Relaxed structures from a DFT study of Ta in place of Hf at the 180° domain wall on (010) in polar orthorhombic (Pca21) HfO2

They can include metastable forms and reference structures, such as a clean host or a free molecule. Learned potentials proposed many of the starting structures, and made any amorphous part.

The defect with the wall at one place (Hf71O144Ta, charge +1), relaxed in r2SCAN+rVV10:
216
Lattice="5.0433 5.2312 0 -5.0433 5.2312 0 -0.0006 0.0002 45.3435" pbc="T T T"
O -1.297 1.548 0.004
O 1.215 3.769 0.001
O -1.307 4.082 -0.001
O 3.737 4.082 -0.001
O -3.818 6.303 0.003
O 1.225 6.303 0.003
O -1.296 6.779 0.004
O 1.215 9.001 0.001
Hf 0.037 2.527 1.223
Hf -2.485 5.322 1.222
Hf 2.558 5.323 1.223
Hf 0.037 7.758 1.223
O 1.758 1.89 2.242
O -0.763 5.958 2.242
O 4.28 5.958 2.242
O 1.758 7.121 2.242
O -0.84 3.375 2.835
O -3.361 4.473 2.835
O 1.682 4.473 2.835
O -0.84 8.607 2.835
Hf -2.57 2.768 3.889
Hf 2.474 2.768 3.889
Hf -0.048 5.079 3.888
Hf -0.048 10.31 3.889
O -1.298 1.412 4.879
O -3.819 6.435 4.879
O 1.224 6.435 4.879
O -1.298 6.643 4.879
O 1.228 3.827 5.255
O -1.293 4.02 5.254
O 3.75 4.02 5.254
O 1.228 9.059 5.254
Hf -0.036 2.452 6.233
Hf -2.558 5.395 6.233
Hf 2.486 5.395 6.233
Hf -0.036 7.683 6.233
O 1.784 1.922 7.225
O -0.737 5.924 7.225
O 4.306 5.924 7.225
O 1.784 7.154 7.225
O -0.739 3.305 7.941
O -3.261 4.541 7.941
O 1.783 4.541 7.941
O -0.739 8.537 7.941
Hf -2.566 2.785 8.913
Hf 2.477 2.785 8.913
Hf -0.045 5.061 8.913
Hf -0.044 10.292 8.913
O -1.31 1.388 9.894
O -3.832 6.457 9.894
O 1.211 6.457 9.893
O -1.31 6.62 9.893
O 1.222 3.839 10.298
O -1.299 4.006 10.298
O 3.744 4.006 10.298
O 1.222 9.07 10.298
Hf -0.046 2.446 11.245
Hf -2.568 5.399 11.245
Hf 2.475 5.399 11.245
Hf -0.046 7.677 11.244
O 1.782 1.923 12.246
O -0.738 5.921 12.245
O 4.303 5.922 12.246
O 1.782 7.154 12.246
O -0.728 3.297 12.972
O -3.249 4.546 12.971
O 1.794 4.547 12.972
O -0.729 8.529 12.971
Hf -2.562 2.784 13.927
Hf 2.48 2.785 13.928
Hf -0.041 5.059 13.927
Hf -0.041 10.289 13.926
O -1.31 1.386 14.922
O -3.834 6.455 14.918
O 1.211 6.456 14.92
O -1.311 6.618 14.916
O 1.228 3.836 15.323
O -1.293 4.006 15.323
O 3.751 4.008 15.325
O 1.228 9.065 15.32
Hf -0.044 2.446 16.259
Hf -2.569 5.394 16.258
Hf 2.476 5.397 16.262
Hf -0.045 7.679 16.259
O 1.775 1.912 17.275
O -0.753 5.929 17.272
O 4.287 5.935 17.294
O 1.769 7.142 17.284
O -0.72 3.296 17.992
O -3.247 4.534 17.985
O 1.8 4.539 17.988
O -0.724 8.53 17.993
Hf -2.538 2.776 18.944
Hf 2.498 2.775 18.936
Hf -0.027 5.071 18.931
Hf -0.021 10.29 18.945
O -3.819 6.434 19.949
O -1.297 1.409 20.02
O 1.222 6.433 19.963
O -1.297 6.641 19.967
O 1.245 3.817 20.326
O -1.272 4.052 20.32
O 1.252 9.035 20.331
O 3.774 4.036 20.352
Hf -0.029 2.493 21.294
Hf -2.57 5.386 21.285
Hf 2.464 5.369 21.29
Hf -0.036 7.693 21.294
O 1.705 1.881 22.322
O -0.869 6.016 22.403
O 1.697 7.076 22.366
O 4.244 5.955 22.468
O -0.817 3.348 22.927
O -3.4 4.531 22.95
O 1.744 4.493 22.951
O -0.731 8.585 22.986
Hf 2.548 2.692 23.946
Hf -2.507 2.689 23.984
Hf 0.024 5.118 23.968
Ta 0.012 10.325 23.968
O -3.858 6.263 25.036
O -1.29 1.469 25.151
O 1.2 3.616 25.193
O -1.349 4.179 25.173
O 3.738 4.214 25.151
O 1.205 6.354 25.174
O -1.356 6.726 25.219
O 1.155 8.89 25.157
Hf -0.184 2.722 26.44
Hf 2.367 5.14 26.43
Hf -2.668 5.157 26.423
Hf -0.146 7.923 26.438
O -1.873 3.385 27.42
O 3.196 3.382 27.413
O 0.659 4.493 27.422
O 0.666 9.72 27.41
O 0.821 1.812 27.922
O -1.724 6.03 27.974
O 3.322 6.049 27.954
O 0.793 7.058 27.982
Hf -0.043 0.151 29.071
Hf -0.044 5.387 29.092
Hf -2.561 7.703 29.075
Hf 2.474 7.705 29.094
O 1.184 3.809 30.035
O -1.339 4.045 30.041
O 3.707 4.047 30.033
O 1.183 9.045 30.04
O -1.307 1.412 30.401
O -3.831 6.446 30.387
O 1.215 6.447 30.413
O -1.31 6.647 30.408
Hf -0.064 2.786 31.432
Hf -2.588 5.076 31.431
Hf 2.461 5.07 31.432
Hf -0.064 8.019 31.435
O -1.886 3.311 32.383
O 3.159 3.311 32.385
O 0.638 4.548 32.383
O 0.635 9.783 32.383
O 0.666 1.919 33.089
O -1.859 5.938 33.094
O 3.185 5.939 33.092
O 0.66 7.153 33.096
Hf -0.043 0.172 34.113
Hf -0.043 5.403 34.111
Hf -2.564 7.685 34.112
Hf 2.478 7.686 34.111
O 1.205 3.842 35.051
O -1.316 4.016 35.052
O 3.727 4.016 35.052
O 1.205 9.074 35.052
O -1.299 1.397 35.453
O -3.821 6.462 35.453
O 1.223 6.461 35.453
O -1.299 6.627 35.454
Hf -0.046 2.79 36.445
Hf -2.568 5.067 36.446
Hf 2.475 5.067 36.445
Hf -0.046 8.021 36.445
O -1.873 3.31 37.409
O 3.17 3.31 37.409
O 0.649 4.547 37.409
O 0.649 9.778 37.409
O 0.654 1.925 38.123
O -1.868 5.931 38.124
O 3.176 5.931 38.123
O 0.654 7.156 38.123
Hf -0.049 0.168 39.126
Hf -0.049 5.399 39.126
Hf -2.57 7.688 39.125
Hf 2.473 7.688 39.125
O 1.205 3.831 40.094
O -1.317 4.024 40.095
O 3.727 4.024 40.095
O 1.205 9.062 40.095
O -1.306 1.415 40.471
O -3.827 6.44 40.471
O 1.216 6.44 40.471
O -1.306 6.646 40.471
Hf -0.037 2.772 41.47
Hf -2.558 5.083 41.47
Hf 2.485 5.083 41.47
Hf -0.037 8.003 41.47
O -1.773 3.374 42.511
O -4.294 4.481 42.511
O 0.749 4.481 42.511
O -1.773 8.605 42.511
O 0.684 1.894 43.11
O -1.837 5.96 43.109
O 3.206 5.96 43.109
O 0.684 7.125 43.11
Hf 2.408 2.529 44.137
Hf -0.114 5.324 44.137
Hf 4.929 5.324 44.137
Hf 2.408 7.76 44.137

The defect with the wall at one place (Hf71O144Ta, charge +1), relaxed in r2SCAN+rVV10:
216
Lattice="5.0433 5.2312 0 -5.0433 5.2312 0 -0.0006 0.0002 45.3435" pbc="T T T"
O -1.302 1.547 0.004
O 1.208 3.768 -0.001
O -1.313 4.08 0.002
O 3.73 4.08 0.002
O -3.824 6.302 0.005
O 1.219 6.302 0.005
O -1.302 6.778 0.004
O 1.208 8.999 -0.001
Hf 0.031 2.527 1.224
Hf -2.489 5.324 1.224
Hf 2.554 5.324 1.224
Hf 0.031 7.758 1.224
O 1.755 1.893 2.242
O -0.767 5.96 2.243
O 4.276 5.96 2.243
O 1.755 7.124 2.242
O -0.842 3.378 2.835
O -3.364 4.475 2.835
O 1.679 4.475 2.836
O -0.842 8.609 2.835
Hf -2.571 2.771 3.889
Hf 2.472 2.771 3.889
Hf -0.05 5.082 3.89
Hf -0.05 10.313 3.89
O -1.298 1.415 4.879
O -3.82 6.438 4.879
O 1.224 6.438 4.879
O -1.298 6.646 4.879
O 1.228 3.831 5.255
O -1.294 4.022 5.255
O 3.749 4.023 5.255
O 1.228 9.062 5.255
Hf -0.036 2.455 6.233
Hf -2.557 5.399 6.233
Hf 2.486 5.399 6.233
Hf -0.036 7.686 6.233
O 1.787 1.927 7.224
O -0.735 5.927 7.224
O 4.308 5.927 7.224
O 1.787 7.158 7.224
O -0.735 3.31 7.941
O -3.257 4.545 7.941
O 1.786 4.545 7.941
O -0.735 8.541 7.941
Hf -2.562 2.789 8.913
Hf 2.481 2.789 8.913
Hf -0.041 5.066 8.913
Hf -0.04 10.297 8.913
O -1.305 1.393 9.892
O -3.827 6.462 9.893
O 1.216 6.462 9.892
O -1.305 6.624 9.892
O 1.227 3.845 10.298
O -1.295 4.01 10.298
O 3.749 4.01 10.298
O 1.227 9.076 10.298
Hf -0.04 2.45 11.244
Hf -2.561 5.405 11.244
Hf 2.481 5.405 11.244
Hf -0.04 7.682 11.244
O 1.791 1.929 12.244
O -0.73 5.926 12.243
O 4.312 5.927 12.244
O 1.791 7.161 12.243
O -0.718 3.304 12.97
O -3.24 4.552 12.97
O 1.803 4.553 12.971
O -0.719 8.535 12.97
Hf -2.552 2.791 13.926
Hf 2.49 2.792 13.927
Hf -0.031 5.065 13.927
Hf -0.032 10.295 13.925
O -1.299 1.392 14.918
O -3.823 6.463 14.915
O 1.222 6.465 14.916
O -1.3 6.624 14.913
O 1.238 3.845 15.322
O -1.283 4.011 15.322
O 3.761 4.013 15.324
O 1.239 9.075 15.32
Hf -0.032 2.451 16.257
Hf -2.555 5.404 16.255
Hf 2.489 5.407 16.259
Hf -0.032 7.685 16.257
O 1.796 1.925 17.268
O -0.73 5.931 17.263
O 4.311 5.936 17.283
O 1.793 7.157 17.273
O -0.704 3.301 17.992
O -3.229 4.548 17.988
O 1.817 4.551 17.991
O -0.707 8.536 17.995
Hf -2.529 2.79 18.943
Hf 2.508 2.788 18.935
Hf -0.02 5.072 18.931
Hf -0.011 10.296 18.945
O -3.804 6.455 19.94
O 1.234 6.455 19.939
O -1.284 6.634 19.94
O -1.279 1.403 19.992
O 1.253 3.842 20.332
O -1.263 4.035 20.329
O 1.261 9.066 20.336
O 3.782 4.024 20.357
Hf -0.007 2.483 21.282
Hf -2.542 5.405 21.28
Hf 2.485 5.393 21.273
Hf -0.012 7.685 21.276
O 1.809 1.939 22.275
O -0.743 5.964 22.315
O 1.811 7.15 22.284
O 4.364 5.905 22.38
O -0.757 3.33 22.962
O 1.794 4.536 22.973
O -3.325 4.566 22.999
O -0.666 8.586 23.017
Hf -2.546 2.77 23.971
Hf 2.518 2.779 23.95
Hf -0.013 5.067 23.974
Ta -0.021 10.3 23.976
O -1.249 1.39 24.911
O -3.832 6.367 24.91
O 1.251 6.421 24.961
O -1.292 6.668 24.975
O 1.26 3.772 25.312
O -1.288 4.028 25.318
O 3.794 4.106 25.259
O 1.209 9.046 25.292
Hf -0.045 2.465 26.34
Hf -2.559 5.367 26.342
Hf 2.477 5.371 26.348
Hf -0.033 7.687 26.344
O 1.691 1.852 27.333
O -0.829 5.977 27.363
O 4.206 5.988 27.353
O 1.696 7.09 27.352
O -0.803 3.34 27.948
O -3.333 4.483 27.938
O 1.707 4.49 27.945
O -0.832 8.591 27.914
Hf -2.519 2.696 29.014
Hf 2.513 2.696 29.001
Hf -0.004 5.135 29.015
Hf -0.003 10.366 29.003
O -3.798 6.362 30.148
O -1.279 1.466 30.169
O 1.156 3.668 30.193
O -1.37 4.163 30.193
O 3.677 4.158 30.181
O 1.244 6.364 30.162
O -1.279 6.705 30.156
O 1.153 8.901 30.188
Hf -0.163 2.704 31.449
Hf -2.687 5.137 31.445
Hf 2.367 5.133 31.442
Hf -0.162 7.93 31.443
O -1.87 3.353 32.44
O 3.175 3.352 32.436
O 0.654 4.49 32.437
O 0.649 9.721 32.434
O 0.776 1.823 32.993
O -1.748 6.015 32.993
O 3.294 6.015 32.996
O 0.771 7.059 32.998
Hf -0.056 0.147 34.101
Hf -0.055 5.379 34.1
Hf -2.576 7.693 34.101
Hf 2.465 7.692 34.103
O 1.178 3.806 35.064
O -1.343 4.035 35.065
O 3.7 4.034 35.064
O 1.178 9.039 35.064
O -1.322 1.404 35.431
O -3.844 6.437 35.43
O 1.199 6.436 35.432
O -1.322 6.636 35.431
Hf -0.071 2.776 36.449
Hf -2.593 5.066 36.449
Hf 2.45 5.065 36.45
Hf -0.071 8.007 36.449
O -1.885 3.308 37.416
O 3.159 3.308 37.416
O 0.637 4.534 37.416
O 0.636 9.765 37.416
O 0.652 1.911 38.115
O -1.87 5.932 38.115
O 3.173 5.932 38.116
O 0.651 7.142 38.116
Hf -0.061 0.16 39.126
Hf -0.061 5.391 39.127
Hf -2.583 7.683 39.127
Hf 2.461 7.684 39.127
O 1.192 3.823 40.097
O -1.33 4.021 40.097
O 3.713 4.021 40.097
O 1.192 9.054 40.097
O -1.317 1.411 40.469
O -3.839 6.433 40.469
O 1.204 6.433 40.47
O -1.318 6.642 40.469
Hf -0.049 2.766 41.472
Hf -2.57 5.079 41.472
Hf 2.473 5.079 41.472
Hf -0.049 7.997 41.472
O -1.783 3.369 42.512
O -4.305 4.476 42.512
O 0.738 4.476 42.512
O -1.783 8.6 42.512
O 0.677 1.889 43.109
O -1.845 5.956 43.11
O 3.198 5.956 43.11
O 0.677 7.12 43.109
Hf 2.4 2.526 44.139
Hf -0.12 5.321 44.139
Hf 4.923 5.321 44.139
Hf 2.4 7.757 44.138
